Relaxed structures from a DFT study of N2 adsorbed on Hf/N-terminated HfN(100)

They can include metastable forms and reference structures, such as a clean host or a free molecule. Learned potentials proposed many of the starting structures, and made any amorphous part.

A slab (Hf40N42), relaxed in rev-vdW-DF2 with the first 40 atoms held:
82
Lattice="10.1277 0 0 0 10.1277 0 0 0 22.5" pbc="T T F"
N 0.01 0 6
Hf 5.074 0 6
N 3.048 1.013 6
Hf 8.112 1.013 6
Hf 1.023 2.026 6
N 6.087 2.026 6
Hf 4.061 3.038 6
N 9.125 3.038 6
N 2.035 4.051 6
Hf 7.099 4.051 6
Hf 0.01 5.064 6
N 5.074 5.064 6
Hf 3.048 6.077 6
N 8.112 6.077 6
N 1.023 7.089 6
Hf 6.087 7.089 6
N 4.061 8.102 6
Hf 9.125 8.102 6
Hf 2.035 9.115 6
N 7.099 9.115 6
Hf 0.01 0 8.265
N 5.074 0 8.265
Hf 3.048 1.013 8.265
N 8.112 1.013 8.265
N 1.023 2.026 8.265
Hf 6.087 2.026 8.265
N 4.061 3.038 8.265
Hf 9.125 3.038 8.265
Hf 2.035 4.051 8.265
N 7.099 4.051 8.265
N 0.01 5.064 8.265
Hf 5.074 5.064 8.265
N 3.048 6.077 8.265
Hf 8.112 6.077 8.265
Hf 1.023 7.089 8.265
N 6.087 7.089 8.265
Hf 4.061 8.102 8.265
N 9.125 8.102 8.265
N 2.035 9.115 8.265
Hf 7.099 9.115 8.265
Hf 8.11 1.017 10.525
Hf 1.019 2.023 10.525
Hf 4.061 3.038 10.525
Hf 7.103 4.054 10.525
Hf 0.013 5.06 10.525
Hf 3.059 6.098 10.541
Hf 6.066 7.1 10.541
N 4.061 8.102 10.523
Hf 9.125 8.102 10.525
Hf 2.057 9.104 10.541
Hf 5.063 10.107 10.541
N 3.048 1.012 10.56
N 6.082 2.021 10.558
N 9.125 3.038 10.551
N 2.04 4.056 10.558
N 5.074 5.064 10.56
N 8.108 6.081 10.558
N 1.024 7.089 10.56
N 7.099 9.116 10.56
N 0.014 10.123 10.558
Hf 0.009 0.002 12.71
Hf 3.047 1.016 12.713
Hf 6.088 2.027 12.71
Hf 9.125 3.038 12.71
Hf 2.034 4.049 12.71
Hf 5.076 5.061 12.713
Hf 8.114 6.075 12.71
Hf 1.02 7.088 12.713
Hf 7.103 9.117 12.713
N 5.085 0.026 12.835
N 8.11 1.013 12.849
N 1.022 2.024 12.849
N 4.061 3.039 12.847
N 7.1 4.053 12.848
N 0.012 5.063 12.848
N 3.037 6.051 12.835
N 6.113 7.078 12.835
Hf 4.061 8.102 12.798
N 9.125 8.102 12.847
N 2.01 9.126 12.835
N 4.058 8.107 15.031
N 4.055 8.11 16.157

A slab (Hf40N42), relaxed in rev-vdW-DF2 with the first 40 atoms held:
82
Lattice="10.1277 0 0 0 10.1277 0 0 0 22.5" pbc="T T F"
N 0.01 0 6
Hf 5.074 0 6
N 3.048 1.013 6
Hf 8.112 1.013 6
Hf 1.023 2.026 6
N 6.087 2.026 6
Hf 4.061 3.038 6
N 9.125 3.038 6
N 2.035 4.051 6
Hf 7.099 4.051 6
Hf 0.01 5.064 6
N 5.074 5.064 6
Hf 3.048 6.077 6
N 8.112 6.077 6
N 1.023 7.089 6
Hf 6.087 7.089 6
N 4.061 8.102 6
Hf 9.125 8.102 6
Hf 2.035 9.115 6
N 7.099 9.115 6
Hf 0.01 0 8.265
N 5.074 0 8.265
Hf 3.048 1.013 8.265
N 8.112 1.013 8.265
N 1.023 2.026 8.265
Hf 6.087 2.026 8.265
N 4.061 3.038 8.265
Hf 9.125 3.038 8.265
Hf 2.035 4.051 8.265
N 7.099 4.051 8.265
N 0.01 5.064 8.265
Hf 5.074 5.064 8.265
N 3.048 6.077 8.265
Hf 8.112 6.077 8.265
Hf 1.023 7.089 8.265
N 6.087 7.089 8.265
Hf 4.061 8.102 8.265
N 9.125 8.102 8.265
N 2.035 9.115 8.265
Hf 7.099 9.115 8.265
Hf 5.107 0.008 10.527
Hf 8.079 1.001 10.528
Hf 1.021 2.032 10.514
Hf 4.085 3.021 10.53
N 2.043 4.039 10.549
Hf 7.085 4.029 10.533
Hf 0.012 5.078 10.527
Hf 3.046 6.065 10.531
N 1.017 7.101 10.546
Hf 6.099 7.105 10.534
Hf 9.105 8.115 10.531
Hf 2.035 9.111 10.518
N 0.005 0.005 10.569
N 3.05 1.009 10.565
N 6.085 2.035 10.581
N 9.123 3.041 10.566
N 5.075 5.065 10.571
N 8.11 6.071 10.569
N 4.064 8.102 10.566
N 7.101 9.105 10.57
Hf 3.044 1.022 12.71
N 8.211 1.062 12.733
Hf 9.13 3.053 12.711
Hf 2.027 4.067 12.699
Hf 5.071 5.039 12.718
Hf 8.118 6.098 12.715
Hf 1.032 7.077 12.699
Hf 4.05 8.087 12.709
Hf 0.015 10.122 12.71
N 4.966 10.101 12.732
N 1.025 2.027 12.838
N 4.062 3.033 12.825
N 7.099 4.059 12.827
N 6.083 7.071 12.835
N 9.131 8.102 12.835
N 2.032 9.116 12.843
Hf 6.122 1.923 12.912
N 0.002 5.071 12.855
N 3.058 6.068 12.861
Hf 7.073 9.19 12.866
N 6.668 0.272 14.632
N 6.332 1.284 15.155
